Relaxed structures from a DFT study of these cases:
- Hf in place of one Rh atom in the top plane of the Rh(111) surface
- Hf in place of one Rh atom 2.2 Å below the Rh(111) surface
- Hf in place of one Rh atom 4.3 Å below the Rh(111) surface

They can include metastable forms, forms that only their symmetry keeps from distorting, and reference structures, such as a clean host or a free molecule. Many lattices were held, and may come from another functional. Learned potentials proposed many of the starting structures, and made any amorphous part.

A slab (1 Hf and 53 Rh atoms), relaxed in rev-vdW-DF2 with the first 18 atoms held:
54
Lattice="8.0755 0 0 -4.0377 6.9936 0 0 0 24.5" pbc="T T F"
Rh 1.346 0.777 5.5
Rh 4.038 0.777 5.5
Rh 6.73 0.777 5.5
Rh 0 3.108 5.5
Rh 2.692 3.108 5.5
Rh 5.384 3.108 5.5
Rh -1.346 5.439 5.5
Rh 1.346 5.439 5.5
Rh 4.038 5.439 5.5
Rh 0 0 7.698
Rh 2.692 0 7.698
Rh 5.384 0 7.698
Rh -1.346 2.331 7.698
Rh 1.346 2.331 7.698
Rh 4.038 2.331 7.698
Rh -2.692 4.662 7.698
Rh 0 4.662 7.698
Rh 2.692 4.662 7.698
Rh 0.005 1.554 9.875
Rh 2.687 1.554 9.875
Rh 5.384 1.554 9.872
Rh -1.343 3.889 9.874
Rh 1.346 3.885 9.873
Rh 4.035 3.889 9.875
Rh -2.692 6.217 9.885
Rh -0.002 6.212 9.875
Rh 2.694 6.212 9.874
Rh 1.346 0.779 12.094
Rh 4.044 0.781 12.062
Rh 6.723 0.781 12.062
Rh -0.002 3.107 12.091
Rh 2.694 3.107 12.091
Rh 5.384 3.101 12.062
Rh -1.345 5.439 12.093
Rh 1.346 5.442 12.091
Rh 4.036 5.439 12.093
Rh 5.384 0.014 14.251
Rh 1.346 2.321 14.287
Rh 4.05 2.324 14.251
Rh 6.718 2.324 14.251
Rh -2.692 4.676 14.295
Rh -0.009 4.668 14.287
Rh 2.701 4.668 14.287
Rh -4.026 6.987 14.294
Rh -1.358 6.987 14.295
Rh 0.003 1.571 16.439
Rh 2.689 1.571 16.439
Rh 5.384 1.554 16.412
Rh -1.33 3.879 16.439
Rh 1.346 3.885 16.438
Rh 4.022 3.879 16.439
Rh 0.014 6.206 16.439
Rh 2.678 6.206 16.439
Hf -2.691 6.216 16.6

A slab (1 Hf and 53 Rh atoms), relaxed in rev-vdW-DF2 with the first 18 atoms held:
54
Lattice="8.0755 0 0 -4.0377 6.9936 0 0 0 24.5" pbc="T T F"
Rh 1.346 0.777 5.5
Rh 4.038 0.777 5.5
Rh 6.73 0.777 5.5
Rh 0 3.108 5.5
Rh 2.692 3.108 5.5
Rh 5.384 3.108 5.5
Rh -1.346 5.439 5.5
Rh 1.346 5.439 5.5
Rh 4.038 5.439 5.5
Rh 0 0 7.698
Rh 2.692 0 7.698
Rh 5.384 0 7.698
Rh -1.346 2.331 7.698
Rh 1.346 2.331 7.698
Rh 4.038 2.331 7.698
Rh -2.692 4.662 7.698
Rh 0 4.662 7.698
Rh 2.692 4.662 7.698
Rh 0 1.556 9.882
Rh 2.692 1.554 9.877
Rh 5.384 1.554 9.877
Rh -1.337 3.89 9.863
Rh 1.337 3.89 9.863
Rh 4.038 3.886 9.877
Rh -2.691 6.216 9.882
Rh 0 6.207 9.863
Rh 2.691 6.216 9.882
Rh 1.354 0.782 12.101
Rh 4.038 0.768 12.069
Rh 6.721 0.782 12.101
Rh 0 3.109 12.1
Rh 2.684 3.113 12.069
Rh 5.392 3.113 12.069
Rh -1.345 5.439 12.1
Rh 1.345 5.439 12.1
Rh 4.038 5.43 12.101
Rh 0 0 14.275
Rh 2.696 0.005 14.284
Rh 5.379 0.005 14.284
Rh 1.352 2.333 14.284
Rh 6.722 2.332 14.284
Rh 0 4.662 14.293
Rh 2.694 4.656 14.285
Rh 5.381 4.656 14.284
Hf 4.037 2.331 14.366
Rh 0 1.552 16.427
Rh -1.364 3.875 16.438
Rh 1.364 3.875 16.438
Rh -2.694 6.218 16.427
Rh 0 6.238 16.438
Rh 2.695 6.218 16.427
Rh 2.674 1.544 16.519
Rh 5.401 1.544 16.519
Rh 4.038 3.905 16.519

A slab (1 Hf and 53 Rh atoms), relaxed in rev-vdW-DF2 with the first 18 atoms held:
54
Lattice="8.0755 0 0 -4.0377 6.9936 0 0 0 24.5" pbc="T T F"
Rh 1.346 0.777 5.5
Rh 4.038 0.777 5.5
Rh 6.73 0.777 5.5
Rh 0 3.108 5.5
Rh 2.692 3.108 5.5
Rh 5.384 3.108 5.5
Rh -1.346 5.439 5.5
Rh 1.346 5.439 5.5
Rh 4.038 5.439 5.5
Rh 0 0 7.698
Rh 2.692 0 7.698
Rh 5.384 0 7.698
Rh -1.346 2.331 7.698
Rh 1.346 2.331 7.698
Rh 4.038 2.331 7.698
Rh -2.692 4.662 7.698
Rh 0 4.662 7.698
Rh 2.692 4.662 7.698
Rh -0.004 1.552 9.89
Rh 2.692 1.552 9.896
Rh 5.387 1.552 9.89
Rh -1.346 3.875 9.865
Rh 1.344 3.886 9.896
Rh 4.039 3.886 9.896
Rh -2.701 6.222 9.865
Rh 0.009 6.222 9.865
Rh 2.692 6.221 9.89
Rh 1.348 0.777 12.114
Rh 4.036 0.777 12.114
Rh 6.729 0.777 12.114
Rh 0.001 3.11 12.114
Rh 2.692 3.108 12.114
Rh 5.383 3.11 12.114
Hf -1.346 5.439 12.112
Rh 1.345 5.438 12.114
Rh 4.039 5.438 12.114
Rh -1.346 2.336 14.291
Rh 1.352 2.335 14.309
Rh 4.031 2.335 14.309
Rh 2.692 4.654 14.309
Rh -4.034 6.991 14.291
Rh 1.341 6.991 14.291
Rh 2.692 0.005 14.355
Rh 0.004 4.66 14.355
Rh 5.379 4.66 14.355
Rh 0.002 1.555 16.453
Rh 2.691 1.584 16.515
Rh 5.381 1.555 16.453
Rh -1.346 3.877 16.484
Rh 1.372 3.87 16.515
Rh 4.011 3.87 16.515
Rh -2.699 6.221 16.484
Rh 0.007 6.221 16.484
Rh 2.692 6.214 16.453
